Relaxed structures: Tl(0001) on PbF2(110) (fluorite structure)

The metal film is strained to fit the substrate, and the learned potential PET-MAD placed it. DFT then relaxed the substrate's upper half and the film's two nearest planes, with the rest of the film rigid.

The strained film alone (48 Tl atoms), relaxed in r2SCAN+rVV10:
48
Lattice="-8.3307 5.8907 0 -4.1654 -11.7814 0 0 0 28.7427" pbc="T T F"
Tl -3.565 -4.976 14.637
Tl -0.088 -0.061 14.584
Tl -3.908 -8.397 14.721
Tl -6.682 -6.437 14.655
Tl -9.439 -4.476 14.701
Tl -3.234 -1.528 14.701
Tl -9.099 -1.028 14.653
Tl -5.983 0.436 14.66
Tl -8.759 2.396 14.732
Tl -6.34 -2.997 14.817
Tl -2.884 1.893 14.752
Tl -5.623 3.892 14.769
Tl -5.86 -8.275 17.448
Tl -2.728 -6.805 17.432
Tl -5.502 -4.859 17.442
Tl -11.425 -4.371 17.421
Tl -2.399 -3.384 17.438
Tl -2.019 0.059 17.427
Tl -7.938 0.551 17.434
Tl -7.608 4.01 17.441
Tl -8.62 -6.31 17.454
Tl -8.306 -2.877 17.464
Tl -5.158 -1.394 17.466
Tl -4.83 2.018 17.46
Tl -3.885 -8.394 20.1
Tl -6.662 -6.431 20.1
Tl -3.538 -4.958 20.1
Tl -9.439 -4.467 20.1
Tl -6.315 -2.994 20.1
Tl -3.191 -1.522 20.1
Tl -9.092 -1.031 20.1
Tl -0.067 -0.049 20.1
Tl -5.968 0.442 20.1
Tl -2.844 1.914 20.1
Tl -8.745 2.405 20.1
Tl -5.621 3.878 20.1
Tl -5.852 -8.231 22.858
Tl -2.728 -6.758 22.858
Tl -8.629 -6.267 22.858
Tl -5.505 -4.794 22.858
Tl -11.406 -4.304 22.858
Tl -2.381 -3.322 22.858
Tl -8.282 -2.831 22.858
Tl -5.158 -1.358 22.858
Tl -2.034 0.115 22.858
Tl -7.935 0.605 22.858
Tl -4.811 2.078 22.858
Tl -7.588 4.042 22.858

The substrate's slab alone (40 F and 20 Pb atoms), relaxed in r2SCAN+rVV10:
60
Lattice="-8.3307 5.8907 0 -4.1654 -11.7814 0 0 0 28.7427" pbc="T T F"
F -10.414 -7.26 5.549
F -6.249 -7.26 5.549
Pb -12.489 -5.891 5.5
Pb -8.324 -5.891 5.5
Pb -4.159 -5.891 5.5
F -10.414 -1.369 5.549
F -6.249 -1.369 5.549
F -2.083 -1.369 5.549
Pb -8.324 -0.001 5.5
Pb -4.159 -0.001 5.5
F -10.414 -4.524 5.55
F -6.249 -4.524 5.55
F -2.083 -4.524 5.55
F -6.249 1.367 5.55
F -2.083 1.367 5.55
F -4.165 -10.309 7.384
Pb -6.248 -8.836 7.384
F -8.331 -7.363 7.384
F -4.165 -7.363 7.384
F -8.331 -4.418 7.384
F -4.165 -4.418 7.384
Pb -10.413 -2.945 7.384
Pb -6.248 -2.945 7.384
Pb -2.083 -2.945 7.384
F -8.331 -1.473 7.384
F -4.165 -1.473 7.384
F -8.331 1.473 7.384
F -4.165 1.473 7.384
Pb -6.248 2.945 7.384
F -8.331 4.418 7.384
Pb -4.164 -11.78 9.682
F -6.247 -10.253 9.676
F -6.247 -7.417 9.675
Pb -8.33 -5.89 9.682
Pb -4.165 -5.89 9.682
F -10.412 -4.363 9.676
F -6.247 -4.363 9.676
F -2.081 -4.363 9.676
F -10.412 -1.526 9.675
F -6.247 -1.526 9.675
F -2.081 -1.526 9.675
Pb -8.33 0.001 9.682
Pb -4.165 0.001 9.682
F -6.247 1.528 9.676
F -6.247 4.365 9.675
F -4.163 -10.231 11.473
Pb -6.246 -8.836 11.528
F -8.329 -7.439 11.472
F -4.163 -7.439 11.472
F -8.329 -4.341 11.473
F -4.163 -4.341 11.473
Pb -10.411 -2.945 11.528
Pb -6.246 -2.945 11.528
Pb -2.08 -2.945 11.528
F -8.329 -1.549 11.472
F -4.163 -1.549 11.472
F -8.329 1.55 11.473
F -4.163 1.55 11.473
Pb -6.246 2.946 11.528
F -8.329 4.342 11.472

The strained film alone (48 Tl atoms), relaxed in r2SCAN+rVV10:
48
Lattice="-8.3307 5.8907 0 -4.1654 -11.7814 0 0 0 28.7427" pbc="T T F"
Tl -3.936 -8.406 13.806
Tl -6.713 -6.442 13.806
Tl -3.589 -4.97 13.806
Tl -9.49 -4.479 13.806
Tl -6.366 -3.006 13.806
Tl -3.242 -1.533 13.806
Tl -9.143 -1.042 13.806
Tl -0.118 -0.061 13.806
Tl -6.019 0.43 13.806
Tl -2.895 1.903 13.806
Tl -8.796 2.394 13.806
Tl -5.672 3.866 13.806
Tl -5.873 -8.311 16.528
Tl -2.749 -6.838 16.528
Tl -8.65 -6.347 16.528
Tl -5.526 -4.875 16.528
Tl -11.427 -4.384 16.528
Tl -2.402 -3.402 16.528
Tl -8.303 -2.911 16.528
Tl -5.179 -1.439 16.528
Tl -2.055 0.034 16.528
Tl -7.956 0.525 16.528
Tl -4.832 1.998 16.528
Tl -7.609 3.961 16.528
Tl -3.918 -8.407 19.161
Tl -6.695 -6.444 19.161
Tl -3.57 -4.971 19.161
Tl -9.471 -4.48 19.161
Tl -6.347 -3.008 19.161
Tl -3.223 -1.535 19.161
Tl -9.124 -1.044 19.161
Tl -0.099 -0.062 19.161
Tl -6 0.429 19.161
Tl -2.876 1.901 19.161
Tl -8.777 2.392 19.161
Tl -5.653 3.865 19.161
Tl -5.885 -8.244 21.919
Tl -2.761 -6.771 21.919
Tl -8.662 -6.28 21.919
Tl -5.538 -4.807 21.919
Tl -11.438 -4.317 21.919
Tl -2.413 -3.335 21.919
Tl -8.314 -2.844 21.919
Tl -5.19 -1.371 21.919
Tl -2.066 0.101 21.919
Tl -7.967 0.592 21.919
Tl -4.843 2.065 21.919
Tl -7.62 4.029 21.919
